Relaxed structures: amorphous Si83B17 oxynitride with 83% N

A learned potential made each cell by melting and quenching, and DFT then relaxed it at 0 K.

A cell of the glass, with its volume free (B7N47O10Si35), relaxed in r2SCAN+rVV10:
99
Lattice="10.2755 0 0 0 10.2755 0 0 0 10.2755" pbc="T T T"
N 2.159 2.944 0.014
Si 1.706 4.567 0.046
N 8.578 1.352 0.121
N 10.129 8.937 0.082
Si 6.34 3.856 0.309
Si 9.963 0.383 0.384
Si 6.912 1.463 0.44
N 0.031 4.81 0.54
Si 6.114 6.247 0.626
B 4.214 8.327 0.559
N 6.115 10.257 0.667
N 5.023 4.873 0.787
N 2.509 0.501 1.153
B 9.969 8.103 1.331
O 8.825 7.323 1.378
N 2.321 5.132 1.522
N 6.748 2.755 1.578
Si 2.145 2.261 1.665
N 4.156 8.955 1.798
Si 3.841 4.521 2.019
N 10.052 0.356 2.115
Si 0.761 4.758 2.121
N 6.607 6.506 2.231
B 3.08 9.879 2.175
N 3.622 2.819 2.401
Si 5.705 9.501 2.528
N 0.427 8.06 2.608
N 0.787 3.077 2.691
Si 7.838 7.574 2.695
N 7.454 9.248 2.768
O 5.132 0.602 3.225
Si 7.216 2.78 3.19
Si 0.763 9.683 3.169
Si 8.688 0.096 3.25
N 0.147 5.395 3.531
N 4.176 5.372 3.45
Si 5.563 6.355 3.546
N 2.444 9.971 3.483
O 7.887 1.397 3.646
O 8.375 3.844 3.552
Si 4.506 2.052 3.68
N 5.286 7.998 3.851
Si 9.951 3.744 3.972
Si 10.176 7.002 3.997
N 5.84 3.011 4.158
N 8.472 7.227 4.268
N 9.88 9.981 4.467
N 6.363 5.643 4.886
B 4.378 8.058 4.897
N 3.474 1.706 5.049
Si 3.471 5.281 5.02
Si 3.058 0.044 5.104
O 2.094 4.398 5.056
N 3.437 7.001 5.427
N 0.637 7.592 5.415
Si 5.951 4.116 5.469
Si 7.493 6.671 5.61
N 9.925 3.465 5.707
N 4.367 9.315 5.67
Si 0.168 9.241 5.879
N 4.354 4.211 6.085
Si 2.163 7.907 6.109
N 1.855 9.65 6.102
O 7.096 10.007 6.179
Si 1.197 3.898 6.335
Si 3.716 2.652 6.487
O 8.473 5.745 6.537
O 6.504 7.652 6.534
Si 5.773 9.152 6.622
N 7.02 3.569 6.684
Si 8.651 4.131 6.814
O 0.882 5.338 6.985
N 2.151 2.817 7.319
N 4.908 1.76 7.378
N 9.594 9.21 7.352
Si 8.093 10.028 7.486
N 8.067 1.414 7.774
Si 6.541 2.312 7.764
N 1.958 7.656 7.848
B 4.438 0.637 8.196
Si 0.984 6.281 8.247
N 5.308 9.72 8.229
N 9.179 3.818 8.489
B 2.606 8.247 8.845
N 7.71 8.939 8.85
N 3.177 0.774 8.933
Si 1.937 1.989 8.856
Si 9.152 2.095 8.945
N 9.723 6.633 8.898
Si 9.317 8.329 8.912
O 2.118 5.503 9.112
N 0.401 1.274 9.204
N 6.361 2.593 9.45
Si 6.2 9.144 9.623
Si 9.038 5.165 9.689
N 3.117 8.794 9.942
B 2.919 0.005 10.116
N 7.354 5.249 10.138
N 5.425 7.686 10.243

A cell of the glass, with its volume free (B7N49O9Si36), relaxed in r2SCAN+rVV10:
101
Lattice="10.5084 0 0 0 10.5084 0 0 0 10.5084" pbc="T T T"
O 3.128 0.363 0.13
N 8.333 0.226 1.069
Si 2.071 5.112 1.056
N 8.807 5.004 1.25
N 9.939 8.895 1.226
Si 8.736 1.863 1.316
Si 6.319 7.176 1.264
N 0.922 6.37 1.384
N 0.899 3.917 1.47
Si 0.971 8.072 1.482
Si 3.623 0.68 1.64
N 4.563 7.286 1.706
N 4.783 1.946 1.882
N 7.433 2.746 1.985
N 3.458 4.531 2.016
Si 10.362 5.216 2.013
N 6.266 5.538 1.957
B 3.726 8.419 2.09
N 7.028 8.486 2.121
Si 8.55 9.373 2.212
N 4.383 9.719 2.202
N 2.393 1.711 2.341
O 10.031 1.829 2.331
Si 7.554 4.481 2.334
Si 4.627 5.714 2.48
Si 0.939 2.583 2.566
N 2.361 8.366 2.581
Si 3.614 2.908 2.725
Si 6.172 1.905 2.801
Si 5.829 9.347 3.061
N 6.422 0.373 3.548
N 10.38 5.39 3.695
N 0.162 8.204 3.739
N 8.007 4.414 4.03
N 8.601 9.581 3.991
N 6.232 2.864 4.237
N 1.196 3.19 4.167
N 4.509 5.833 4.163
Si 1.723 8.208 4.181
B 7.647 3.09 4.413
O 5.573 8.446 4.443
N 3.933 2.754 4.457
Si 7.719 0.328 4.639
N 8.439 1.917 4.793
Si 9.134 5.389 4.823
Si 9.473 8.331 4.837
Si 0.955 4.806 4.955
N 1.851 6.632 5.098
B 5.192 2.964 5.156
Si 5.262 7.024 5.177
Si 2.444 2.792 5.25
N 8.598 6.925 5.313
Si 3.309 5.689 5.364
N 2.353 9.105 5.683
O 6.469 6.228 5.87
N 2.439 4.374 5.951
N 10.151 4.679 6.125
N 2.239 1.5 6.312
N 4.035 6.955 6.348
Si 8.749 1.711 6.43
B 7.607 6.788 6.392
O 9.781 8.782 6.4
N 7.643 0.183 6.517
Si 2.468 7.592 6.5
N 5.408 3.165 6.672
Si 2.898 10.437 6.694
N 10.046 0.802 7.003
N 4.564 10.284 7.211
N 8.388 3.096 7.311
Si 9.205 9.893 7.364
Si 6.198 0.22 7.62
Si 1.069 1.342 7.602
B 4.381 3.185 7.593
Si 9.911 3.985 7.677
N 7.596 6.963 7.822
O 1.802 7.145 7.907
Si 6.844 3.138 8.018
N 1.945 10.496 8.192
B 4.767 9.2 8.28
O 6.468 1.596 8.482
N 0.428 2.713 8.457
N 4.969 5.873 8.649
N 6.196 9.304 8.564
N 3.687 3.277 8.704
Si 6.571 5.972 8.935
O 9.669 4.94 8.992
Si 7.482 8.256 8.972
N 3.699 8.603 9.005
N 8.86 9.367 8.973
Si 3.845 4.867 9.154
N 7.113 4.337 9.276
Si 2.534 7.334 9.391
B 10.237 2.082 9.602
Si 2.527 9.769 9.624
O 0.03 0.73 9.957
N 2.666 5.687 10.034
Si 8.676 4.3 10.142
N 6.991 7.136 10.202
N 9.158 2.655 10.338
N 1.688 8.465 10.402
Si 9.506 10.033 10.472

A cell of the glass, with its volume free (B8N48O10Si35), relaxed in r2SCAN+rVV10:
101
Lattice="10.2375 0 0 0 10.2375 0 0 0 10.2375" pbc="T T T"
N 2.96 0.768 0.041
Si 4.677 8.166 0.024
N 8.164 5.862 0.126
N 5.427 9.795 0.099
Si 9.902 0.069 0.154
N 6.123 1.86 0.247
Si 0.686 2.834 0.242
N 1.017 6.122 0.376
Si 4.555 1 0.521
Si 3.578 3.788 0.673
N 8.301 10.202 0.734
O 9.808 3.851 0.81
Si 0.522 7.733 0.874
O 7.019 8.007 0.916
O 0.739 10.132 1.384
Si 2.094 0.788 1.581
N 4.175 2.37 1.584
O 4.323 7.902 1.598
N 1.237 2.26 1.731
Si 5.848 2.642 1.938
Si 1.785 5.829 1.936
Si 8.049 8.873 1.853
N 3.31 4.975 1.969
N 1.766 7.586 2.132
N 9.477 7.94 2.093
Si 3.13 8.432 2.591
N 3.074 10.188 2.673
N 5.873 4.139 2.778
B 0.799 2.7 2.996
N 0.661 5.461 3.186
O 7.504 9.594 3.212
N 6.734 1.997 3.265
Si 4.363 4.775 3.387
Si 10.02 6.974 3.421
N 9.728 2.966 3.795
B 6.536 3.349 3.836
N 1.677 2.238 4.005
N 8.67 6.026 4.091
Si 6.789 0.515 4.154
O 5.313 10.155 4.233
Si 9.766 4.645 4.26
N 3.418 8.395 4.287
Si 3.716 10.115 4.315
O 9.893 0.129 4.445
B 2.97 2.395 4.509
N 4.886 6.022 4.51
N 3.682 3.674 4.586
Si 0.19 1.66 4.778
N 0.498 7.684 4.877
B 8.032 6.773 5.12
N 6.694 3.791 5.181
Si 3.764 7.125 5.344
N 3.322 1.189 5.363
Si 9.748 9.012 5.399
N 8.27 8.187 5.466
Si 5.927 5.28 5.721
N 7.193 1.012 5.836
N 2.546 5.941 5.778
N 10.221 4.918 5.975
Si 0.93 6.426 6.043
Si 3.393 4.441 6.151
N 7.108 6.344 6.188
N 0.643 1.564 6.376
Si 7.215 2.69 6.385
Si 2.342 1.642 6.703
Si 7.327 7.898 6.884
N 3.936 7.969 6.886
N 8.777 3.038 7.047
O 2.722 3.211 7.027
N 4.831 5.021 7.003
N 6.22 9.189 7.005
N 9.945 9.515 7.043
B 6.995 0.233 7.076
B 0.63 0.353 7.165
B 9.746 4.191 7.151
B 4.818 9.122 7.249
O 6.096 2.769 7.641
N 0.97 7.209 7.627
N 1.909 0.371 7.804
O 4.34 0.002 7.939
Si 2.696 7.411 8.055
Si 9.878 8.217 8.219
N 7.584 0.7 8.366
N 8.186 7.784 8.371
N 10.209 4.541 8.524
Si 8.712 2.11 8.552
N 2.957 5.828 8.64
Si 4.639 5.512 8.67
Si 2.998 10.023 8.897
Si 6.217 3.156 9.239
Si 1.483 5.149 9.264
N 5.536 6.925 9.347
N 3.118 8.41 9.409
N 10.086 1.575 9.523
N 7.873 3.317 9.453
N 4.905 4.152 9.739
N 0.139 8.761 9.75
Si 7.285 7.058 9.79
Si 8.946 4.575 9.86
Si 6.963 0.333 9.977
N 2.111 3.682 9.981

A cell of the glass, with its volume free (B7N47O10Si35), relaxed in r2SCAN+rVV10:
99
Lattice="10.2668 0 0 0 10.2668 0 0 0 10.2668" pbc="T T T"
O 7.225 4.228 0.382
O 2.665 5.036 0.429
N 6.949 6.97 0.396
N 4.225 8.086 0.355
Si 8.223 8.139 0.399
N 2.161 1.472 0.453
Si 4.275 4.824 0.54
N 7.447 9.639 0.5
N 4.675 3.092 0.649
N 4.77 0.62 0.721
N 1.533 7.68 0.731
Si 0.379 1.687 0.791
N 0.117 3.425 0.812
Si 6.569 2.874 1.139
Si 5.54 7.38 1.23
Si 3.655 1.794 1.378
Si 2.917 8.025 1.456
Si 6.201 10.19 1.529
N 4.905 5.847 1.794
O 9.105 7.888 1.774
N 7.052 1.363 2.055
N 10.085 1.074 2.328
N 5.764 8.678 2.387
Si 0.01 3.852 2.515
N 6.443 3.709 2.638
N 9.344 5.3 2.62
Si 9.703 6.925 2.948
Si 8.421 1.444 3.065
N 3.795 2.069 3.053
Si 7.911 4.426 3.129
N 3.336 8.165 3.119
Si 5.526 5.004 3.16
O 1.049 6.906 3.159
B 4.644 8.92 3.273
N 8.916 3.059 3.374
N 1.415 3.21 3.416
Si 0.904 1.524 3.613
B 3.58 0.744 3.687
N 2.221 0.402 3.854
N 6.941 5.708 3.866
N 4.764 10.217 3.92
Si 3.076 3.265 4.084
N 4.158 4.647 4.153
Si 2.086 7.525 4.23
N 7.849 0.63 4.54
N 9.154 7.248 4.597
B 1.303 10.017 4.808
Si 6.157 0.429 4.947
N 0.271 0.74 5.009
Si 7.891 6.218 5.132
O 4.88 7.212 5.119
N 1.243 8.655 5.188
Si 4.007 5.835 5.373
N 2.372 6.271 5.427
Si 9.056 0.569 5.841
O 5.611 1.769 5.793
N 3.043 2.653 5.764
Si 10.065 7.99 5.914
N 5.995 9.465 6.102
N 0.58 4.015 6.151
N 8.204 4.808 6.206
Si 5.771 7.808 6.416
N 7.131 6.877 6.512
O 3.726 0.118 6.554
Si 4.193 1.693 6.599
Si 1.329 5.539 6.643
N 9.253 9.285 6.696
Si 9.312 3.671 6.849
O 4.653 5.45 6.815
N 9.031 1.926 6.906
Si 1.855 3.125 6.936
B 4.752 9.54 6.86
N 0.112 6.717 7.093
B 7.622 5.691 7.181
N 2.387 4.567 7.717
N 4.73 8.371 7.717
N 1.416 1.762 7.964
B 8.693 9.139 8.036
Si 3.768 5.485 8.193
O 7.798 10.157 8.284
N 4.085 1.791 8.382
Si 9.99 1.907 8.354
N 7.959 5.696 8.545
N 9.685 3.567 8.61
Si 9.503 6.563 8.615
N 2.762 6.811 8.698
Si 2.556 1.017 9.017
Si 3.586 8.276 8.996
O 2.706 9.664 8.956
N 9.034 8.153 9.092
N 5.068 5.275 9.345
Si 7.926 0.636 9.725
Si 5.169 1.777 9.679
N 0.184 5.658 9.726
N 9.639 1.034 9.787
N 6.817 1.94 9.752
B 10.151 4.21 9.819
Si 6.805 5.51 9.752
Si 1.738 6.317 10.068
